Relaxed surfaces of GaMnCoNi (F-43m)

Miller indices refer to the conventional cell with roughly a = 5.8 Å. A slab's termination, or an adsorbate's site, needn't be the most stable one. Unless it was free, the lattice is the bulk crystal's, which may come from another functional.

A (110) slab (5 Co, 5 Ga, 5 Mn and 5 Ni atoms, net moment 24.7 μB), relaxed in RPBE:
20
Lattice="4.1284 0 0 0 5.8385 0 0 0 22.5369" pbc="T T F"
Ga 0 5.835 7.05
Mn 0 2.912 7.097
Co 2.064 1.386 7.243
Ni 2.064 4.439 7.248
Mn 2.064 0.007 9.233
Ni 0 1.464 9.212
Ga 2.064 2.92 9.198
Co 0 4.388 9.189
Co 2.064 1.471 11.268
Mn 0 2.928 11.268
Ni 2.064 4.367 11.268
Ga 0 5.836 11.268
Mn 2.064 0.007 13.303
Ni 0 1.464 13.325
Ga 2.064 2.92 13.339
Co 0 4.388 13.348
Co 2.064 1.386 15.294
Ni 2.064 4.439 15.289
Mn 0 2.912 15.44
Ga 0 5.835 15.487

A (110) slab with C added as an adsorbate (1 C, 10 Co, 10 Ga, 10 Mn and 10 Ni atoms, net moment 48.1 μB), relaxed in RPBE with the first 24 atoms held:
41
Lattice="4.1284 5.8385 0 -4.1284 5.8385 0 0 0 22.5369" pbc="T T F"
Mn 0 2.912 5.847
Ga 0 5.835 5.8
Mn 0 8.751 5.847
Ga 0 11.674 5.8
Ni -2.064 4.439 5.998
Ni 2.064 4.439 5.998
Co -2.064 7.225 5.993
Co 2.064 7.225 5.993
Ga -2.064 2.92 7.948
Ga 2.064 2.92 7.948
Co 0 4.388 7.939
Co 0 10.227 7.939
Ni 0 1.464 7.962
Mn -2.064 5.845 7.983
Mn 2.064 5.845 7.983
Ni 0 7.302 7.962
Mn 0 2.928 10.018
Ni -2.064 4.367 10.018
Ni 2.064 4.367 10.018
Ga 0 5.836 10.018
Co -2.064 7.309 10.018
Co 2.064 7.309 10.018
Mn 0 8.766 10.018
Ga 0 11.674 10.018
Mn -2.064 5.81 12.026
Mn 2.064 5.877 12.048
Ni 0.02 1.465 12.093
Ga -2.064 2.923 12.068
Co 0.024 4.388 12.114
Ni -0.02 7.303 12.093
Ga -2.064 8.756 12.087
Co -0.024 10.227 12.114
Ni -2.064 4.379 14.026
Co 2.064 7.308 14.025
Ni 2.064 4.615 14.138
Co -2.064 7.041 14.111
Mn 0.043 2.909 14.24
Mn -0.043 8.747 14.24
Ga -0.006 0.013 14.256
Ga 0.006 5.852 14.256
C -2.064 8.715 14.645

A (110) slab with O added as an adsorbate (10 Co, 10 Ga, 10 Mn, 10 Ni and 1 O atoms, net moment 49.1 μB), relaxed in RPBE with the first 24 atoms held:
41
Lattice="4.1284 5.8385 0 -4.1284 5.8385 0 0 0 22.5369" pbc="T T F"
Mn 0 2.912 5.847
Ga 0 5.835 5.8
Mn 0 8.751 5.847
Ga 0 11.674 5.8
Ni -2.064 4.439 5.998
Ni 2.064 4.439 5.998
Co -2.064 7.225 5.993
Co 2.064 7.225 5.993
Ga -2.064 2.92 7.948
Ga 2.064 2.92 7.948
Co 0 4.388 7.939
Co 0 10.227 7.939
Ni 0 1.464 7.962
Mn -2.064 5.845 7.983
Mn 2.064 5.845 7.983
Ni 0 7.302 7.962
Mn 0 2.928 10.018
Ni -2.064 4.367 10.018
Ni 2.064 4.367 10.018
Ga 0 5.836 10.018
Co -2.064 7.309 10.018
Co 2.064 7.309 10.018
Mn 0 8.766 10.018
Ga 0 11.674 10.018
Ni 0.021 1.481 12.086
Ga 2.064 2.922 12.055
Co 0.017 4.372 12.103
Mn -2.064 5.819 12.058
Mn 2.064 5.868 12.056
Ni -0.021 7.319 12.086
Ga 2.064 8.756 12.085
Co -0.017 10.21 12.103
Ni -2.064 4.366 14.04
Co 2.064 7.295 14.045
Ni 2.064 4.575 14.078
Co -2.064 7.113 14.093
Ga -4.122 5.837 14.19
Ga -0.006 5.837 14.19
Mn 0.096 2.915 14.306
Mn -0.096 8.753 14.306
O -2.064 8.737 15.075

A (110) slab with O added as an adsorbate (10 Co, 10 Ga, 10 Mn, 10 Ni and 1 O atoms, net moment 48.8 μB), relaxed in RPBE with the first 24 atoms held:
41
Lattice="4.1284 5.8385 0 -4.1284 5.8385 0 0 0 22.5369" pbc="T T F"
Mn 0 2.912 5.847
Ga 0 5.835 5.8
Mn 0 8.751 5.847
Ga 0 11.674 5.8
Ni -2.064 4.439 5.998
Ni 2.064 4.439 5.998
Co -2.064 7.225 5.993
Co 2.064 7.225 5.993
Ga -2.064 2.92 7.948
Ga 2.064 2.92 7.948
Co 0 4.388 7.939
Co 0 10.227 7.939
Ni 0 1.464 7.962
Mn -2.064 5.845 7.983
Mn 2.064 5.845 7.983
Ni 0 7.302 7.962
Mn 0 2.928 10.018
Ni -2.064 4.367 10.018
Ni 2.064 4.367 10.018
Ga 0 5.836 10.018
Co -2.064 7.309 10.018
Co 2.064 7.309 10.018
Mn 0 8.766 10.018
Ga 0 11.674 10.018
Ga -2.052 8.761 12.047
Ni 0.013 1.474 12.095
Ga -2.05 2.918 12.097
Co 0.01 4.383 12.108
Mn 2.075 5.836 12.066
Mn -2.057 5.853 12.059
Ni 0.003 7.308 12.072
Co 0.003 10.215 12.086
Ni -2.053 4.452 14.034
Ni 2.047 4.404 14.077
Co 2.083 7.227 14.056
Co -2.085 7.267 14.102
Mn -0.036 2.925 14.244
Ga -0.01 5.878 14.205
Mn 0.056 8.752 14.211
Ga -0.014 11.631 14.199
O 1.546 2.881 15.223

A (110) slab (10 Co, 10 Ga, 10 Mn and 10 Ni atoms, net moment 49.1 μB), relaxed in RPBE with the first 24 atoms held:
40
Lattice="4.1284 5.8385 0 -4.1284 5.8385 0 0 0 22.5369" pbc="T T F"
Mn 0 2.912 5.847
Ga 0 5.835 5.8
Mn 0 8.751 5.847
Ga 0 11.674 5.8
Ni -2.064 4.439 5.998
Ni 2.064 4.439 5.998
Co -2.064 7.225 5.993
Co 2.064 7.225 5.993
Ga -2.064 2.92 7.948
Ga 2.064 2.92 7.948
Co 0 4.388 7.939
Co 0 10.227 7.939
Ni 0 1.464 7.962
Mn -2.064 5.845 7.983
Mn 2.064 5.845 7.983
Ni 0 7.302 7.962
Mn 0 2.928 10.018
Ni -2.064 4.367 10.018
Ni 2.064 4.367 10.018
Ga 0 5.836 10.018
Co -2.064 7.309 10.018
Co 2.064 7.309 10.018
Mn 0 8.766 10.018
Ga 0 11.674 10.018
Ni 0.001 1.464 12.075
Ga -2.064 2.92 12.087
Ga 2.064 2.92 12.091
Co 0.002 4.388 12.098
Mn -2.064 5.846 12.053
Mn 2.064 5.849 12.053
Ni -0.001 7.302 12.075
Co -0.002 10.226 12.098
Ni -2.064 4.439 14.03
Ni 2.064 4.441 14.041
Co -2.064 7.222 14.044
Co 2.064 7.229 14.045
Mn -0.001 2.911 14.186
Ga -4.128 5.837 14.238
Ga -0.001 5.837 14.238
Mn 0.001 8.75 14.186
